Relaxed point defects in SbLiCu2O4 (C2/c)

Each is one defect in a periodic cell, named by the atoms that it adds and removes. Nearby atoms may have rearranged, and its site needn't be the most stable one. Unless it was free, the lattice is the bulk crystal's, which may come from another functional.

One Li vacancy (Cu40Li19O80Sb20, charge -1), loosely relaxed in r2SCAN:
159
Lattice="10.5361 6.1909 5.1924 -1.4793 12.3817 5.0371 -8.9663 -3.0954 9.9966" pbc="T T T"
Sb -0.367 0.959 1.259
O 0.156 0.66 3.204
O 0.151 6.832 3.197
O 6.164 3.743 3.282
O 0.182 3.907 3.419
Sb -1.095 5.278 3.745
Li -1.104 2.43 3.767
Cu 1.916 6.953 3.764
Li -1.108 8.615 3.77
Cu 1.905 3.883 3.912
Li 4.91 5.522 3.86
O -2.383 3.948 4.278
O -2.366 0.641 4.36
O 3.68 3.753 4.436
O 3.635 7.035 4.355
O -0.597 5.545 5.715
O -0.609 11.739 5.73
O -0.585 2.24 5.81
O -0.584 8.443 5.794
O 5.398 8.642 5.789
O 5.435 5.349 5.885
Cu -4.875 -0.776 6.305
Sb -1.85 0.879 6.294
Li -1.846 3.767 6.285
Cu 1.175 5.41 6.285
Sb -1.839 7.067 6.277
Li -1.843 9.97 6.297
Cu 1.161 11.613 6.292
Cu 1.141 2.324 6.378
Sb 4.174 3.983 6.38
Li 4.16 6.866 6.375
Cu 1.133 8.513 6.382
Cu 7.163 8.496 6.369
Sb 4.148 10.17 6.37
Cu 7.16 5.429 6.464
O -3.112 2.241 6.797
O -3.098 8.431 6.792
O 2.902 5.339 6.873
O -3.103 5.541 6.868
O 2.886 11.533 6.875
O -3.082 11.735 6.862
O 8.831 8.368 7.034
O 2.902 8.639 6.952
O -1.339 0.641 8.24
O -1.337 6.834 8.233
O 4.679 3.743 8.322
O -1.326 3.942 8.314
O 4.667 9.936 8.312
O -1.316 10.138 8.32
O 4.68 7.044 8.393
O 4.689 13.226 8.397
Cu -5.579 3.866 8.733
Cu -5.609 0.781 8.828
Li -2.59 2.423 8.812
Sb -2.589 5.306 8.805
Cu -5.613 6.965 8.815
Cu 0.433 6.963 8.804
Li -2.579 8.62 8.807
Sb -2.579 11.51 8.794
Cu 0.444 13.166 8.808
Cu 0.397 3.872 8.894
Li 3.418 5.522 8.894
Sb 3.417 8.404 8.896
Cu 0.402 10.064 8.906
Cu 6.439 10.064 8.877
Li 3.418 11.706 8.9
Sb 3.436 14.595 8.901
Cu 6.45 16.253 8.886
Cu 6.404 6.972 8.974
Cu 6.416 13.149 8.972
O -3.854 3.947 9.31
O -3.841 10.143 9.304
O -3.838 0.648 9.396
O -3.843 6.841 9.382
O 2.154 7.041 9.391
O 2.167 13.237 9.396
O 2.167 3.741 9.463
O 2.17 9.933 9.476
O 8.183 13.02 9.538
O 8.165 16.327 9.47
O -8 -0.913 10.672
O -8.052 2.516 10.662
O -2.063 2.248 10.834
O -2.084 5.545 10.753
O -2.066 8.432 10.831
O 3.934 8.636 10.835
O -2.075 11.733 10.751
O 3.947 14.829 10.844
O 3.941 5.338 10.909
O 3.939 11.522 10.919
Cu -6.32 8.512 11.245
Cu -6.334 -0.785 11.342
Sb -3.322 0.883 11.337
Cu -6.31 2.321 11.256
Li -3.333 3.768 11.329
Cu -6.366 5.422 11.336
Cu -0.312 5.418 11.325
Sb -3.339 7.076 11.325
Li -3.324 9.962 11.322
Cu -0.306 11.605 11.324
Cu -0.343 2.324 11.424
Sb 2.676 3.977 11.41
Li 2.675 6.865 11.42
Cu -0.342 8.508 11.422
Cu 5.703 8.505 11.404
Sb 2.674 10.16 11.432
Li 2.681 13.048 11.412
Cu 5.717 14.697 11.406
Cu 5.662 11.598 11.497
O -4.586 2.242 11.839
O -4.597 8.444 11.821
O 1.413 5.338 11.895
O -4.594 5.544 11.9
O 1.414 11.535 11.912
O -4.584 11.731 11.912
O 1.429 8.641 11.992
O 1.435 14.834 11.982
O 3.195 3.742 13.346
O -2.812 3.955 13.346
O -2.846 6.848 13.27
O -8.821 7.054 13.279
O -2.811 10.132 13.349
O 3.214 7.046 13.428
O 3.187 9.926 13.363
O 3.201 13.229 13.428
Sb -4.082 5.312 13.844
Cu -1.071 6.971 13.791
Li -4.079 8.615 13.847
Cu -7.055 10.066 13.768
Cu -1.047 13.154 13.84
Cu -1.089 3.885 13.934
Li 1.942 5.527 13.942
Cu -7.104 6.974 13.86
Cu -1.091 10.052 13.938
Sb -4.069 11.497 13.854
Li 1.934 11.701 13.936
Sb 1.938 14.592 13.926
Cu 4.973 16.256 13.921
Sb 1.926 8.374 13.962
O 0.651 7.001 14.287
O -5.337 6.838 14.425
O -5.333 10.137 14.354
O 0.672 13.234 14.425
O 0.676 3.754 14.505
O 0.675 9.925 14.507
O -3.552 11.734 15.796
O -3.556 8.435 15.865
O 2.447 14.826 15.868
O 2.447 11.552 15.954
Li -4.81 9.957 16.373
Sb 1.196 10.17 16.447
Cu -1.779 11.608 16.363
Cu -1.834 8.519 16.455
Li 1.191 13.059 16.454
O -0.059 11.548 16.941
O -0.088 8.704 17.042
O -6.047 11.734 16.957
O -0.054 14.831 17.031
Sb 0.455 14.607 18.987

One Cu vacancy (Cu39Li20O80Sb20, charge -1), loosely relaxed in r2SCAN:
159
Lattice="10.5361 6.1909 5.1924 -1.4793 12.3817 5.0371 -8.9663 -3.0954 9.9966" pbc="T T T"
Sb -0.347 0.868 1.298
O 0.129 0.63 3.194
O 0.134 6.843 3.2
O 6.13 3.726 3.287
O 0.165 3.962 3.273
Li -1.04 2.385 3.775
Sb -1.117 5.302 3.77
Cu 1.909 6.958 3.767
Li -1.114 8.613 3.771
Cu 1.886 3.967 3.859
Li 4.898 5.513 3.856
O -2.369 3.932 4.268
O 3.631 7.046 4.349
O -2.368 0.654 4.357
O 3.645 3.796 4.428
O -0.602 5.544 5.714
O -0.589 11.712 5.713
O -0.59 2.259 5.814
O -0.592 8.431 5.79
O 5.413 8.639 5.794
O 5.417 5.374 5.882
Cu 1.189 11.569 6.226
Cu -4.877 -0.772 6.306
Sb -1.847 0.883 6.288
Li -1.855 3.762 6.292
Cu 1.172 5.412 6.287
Sb -1.858 7.071 6.287
Li -1.859 9.957 6.297
Cu 1.116 2.372 6.431
Sb 4.162 3.993 6.362
Cu 7.144 5.412 6.448
Li 4.152 6.872 6.374
Cu 1.13 8.515 6.379
Cu 7.188 8.508 6.359
Sb 4.161 10.17 6.373
O -3.114 2.243 6.8
O -3.122 8.428 6.787
O -3.105 11.703 6.849
O 2.895 5.354 6.877
O -3.111 5.539 6.865
O 8.91 8.437 6.931
O 2.904 8.637 6.946
O 2.893 11.529 6.851
O -1.336 0.65 8.236
O -1.338 6.835 8.23
O 4.677 3.759 8.314
O -1.329 3.947 8.316
O 4.673 9.932 8.312
O -1.328 10.109 8.314
O 4.683 7.043 8.394
O 4.678 13.245 8.366
Cu -5.574 3.865 8.726
Cu -5.615 0.767 8.831
Li -2.59 2.418 8.818
Sb -2.593 5.309 8.808
Cu -5.614 6.972 8.804
Cu 0.433 6.976 8.8
Li -2.602 8.632 8.806
Sb -2.547 11.525 8.797
Cu 0.4 3.872 8.884
Li 3.421 5.519 8.89
Sb 3.42 8.406 8.89
Cu 0.382 9.979 8.908
Cu 6.444 10.055 8.879
Li 3.313 11.768 8.881
Sb 3.356 14.562 8.894
Cu 6.422 16.228 8.892
Cu 6.405 6.973 8.979
Cu 6.389 13.16 8.964
O -3.854 3.947 9.312
O -3.837 10.169 9.298
O -3.839 0.653 9.392
O -3.848 6.839 9.383
O 2.157 7.039 9.386
O 2.112 13.262 9.384
O 2.166 3.748 9.472
O 2.158 9.922 9.467
O 8.161 13.021 9.539
O 8.153 16.314 9.455
O -8.073 -0.858 10.745
O -8.086 2.445 10.678
O -2.069 2.239 10.84
O -2.079 5.547 10.752
O -2.069 8.438 10.828
O 3.932 8.639 10.833
O -2.078 11.731 10.763
O 3.932 14.865 10.833
O 3.938 5.343 10.914
O 3.928 11.536 10.907
Cu -6.317 8.518 11.248
Cu -6.337 -0.747 11.265
Sb -3.334 0.873 11.347
Cu -6.318 2.309 11.259
Li -3.327 3.763 11.332
Cu -6.354 5.414 11.342
Cu -0.309 5.417 11.325
Sb -3.332 7.078 11.327
Li -3.33 9.974 11.313
Li 2.594 13.066 11.325
Cu -0.349 2.316 11.424
Sb 2.675 3.979 11.415
Li 2.675 6.863 11.41
Cu -0.345 8.528 11.404
Cu 5.701 8.507 11.404
Sb 2.674 10.171 11.407
Cu -0.337 11.549 11.394
Cu 5.693 14.715 11.401
Cu 5.65 11.617 11.486
O -4.589 2.254 11.827
O -4.594 8.441 11.825
O 1.41 5.341 11.913
O -4.583 5.546 11.905
O 1.401 11.51 11.929
O -4.587 11.739 11.91
O 1.428 8.632 11.983
O 1.419 14.855 11.993
O -2.818 6.842 13.27
O -8.82 7.042 13.269
O -2.808 10.138 13.348
O 3.187 3.739 13.354
O -2.8 3.951 13.352
O 3.201 7.036 13.431
O 3.193 9.928 13.351
O 3.2 13.237 13.421
Sb -4.068 5.308 13.849
Cu -1.049 6.967 13.841
Li -4.072 8.619 13.847
Cu -7.061 10.064 13.784
Sb -4.069 11.504 13.849
Cu -1.039 13.159 13.831
Li 1.93 5.508 13.943
Cu -7.1 6.967 13.863
Sb 1.939 8.401 13.926
Cu -1.08 10.073 13.916
Li 1.94 11.716 13.923
Sb 1.946 14.606 13.921
Cu 4.976 16.285 13.908
Cu -1.082 3.87 13.956
O -5.33 10.137 14.345
O -5.323 6.834 14.424
O 0.672 7.042 14.424
O 0.68 13.242 14.426
O 0.688 3.736 14.524
O 0.687 9.932 14.501
O -3.552 11.734 15.79
O -3.545 8.435 15.861
O 2.462 11.53 15.946
O 2.451 14.835 15.871
Li 1.204 6.849 16.443
Cu -1.826 8.511 16.448
Li -4.812 9.964 16.37
Sb 1.197 10.167 16.444
Cu -1.787 11.603 16.362
Li 1.198 13.058 16.444
O -0.064 11.532 16.94
O -6.07 11.742 16.922
O -0.057 8.638 17.017
O -0.058 14.83 17.025
Sb 0.447 14.593 18.974
